Relaxed point defects in Ni3GaSn2 (P6/mmm)

Each is one defect in a periodic cell, named by the atoms that it adds and removes. Nearby atoms may have rearranged, and its site needn't be the most stable one. Unless it was free, the lattice is the bulk crystal's, which may come from another functional.

One interstitial H atom (Ga6HNi18Sn12, net moment 1.1 μB), relaxed in r2SCAN with the lattice free:
37
Lattice="0 0 -8.5632 0 -8.8507 0 -7.6649 4.4254 0" pbc="T T T"
Ni 0 -4.43 -8.557
Ni -3.832 -2.217 -8.557
Ni -3.832 2.208 -8.557
Sn 0 -5.922 -6.431
Sn -5.124 -2.963 -6.431
Sn 0 -2.938 -6.431
Sn -2.54 -1.471 -6.431
Sn -2.54 1.462 -6.431
Sn -5.124 2.954 -6.431
Ni -1.285 -6.629 -4.281
Ni -5.094 -4.43 -4.281
Ga -2.555 -4.43 -4.296
Ni 0 -4.43 -4.306
Ni -6.379 -2.204 -4.281
Ni -3.832 -2.217 -4.306
Ni -1.285 -2.231 -4.281
Ga -5.11 -0.004 -4.296
Ni -2.57 -0.004 -4.281
Ni -6.379 2.195 -4.281
Ni -3.832 2.208 -4.306
Ga 0 -0.004 -3.935
Sn 0 -5.893 -2.15
Sn 0 -2.967 -2.15
Sn -5.099 -2.949 -2.15
Sn -2.565 -1.486 -2.15
H 0 -0.004 -2.15
Sn -2.565 1.477 -2.15
Sn -5.099 2.94 -2.15
Ga 0 -0.004 -0.365
Ni -1.285 -6.629 -0.019
Ni -5.094 -4.43 -0.019
Ga -2.555 -4.43 -0.004
Ni -6.379 -2.204 -0.019
Ni -1.285 -2.231 -0.019
Ga -5.11 -0.004 -0.004
Ni -2.57 -0.004 -0.019
Ni -6.379 2.195 -0.019
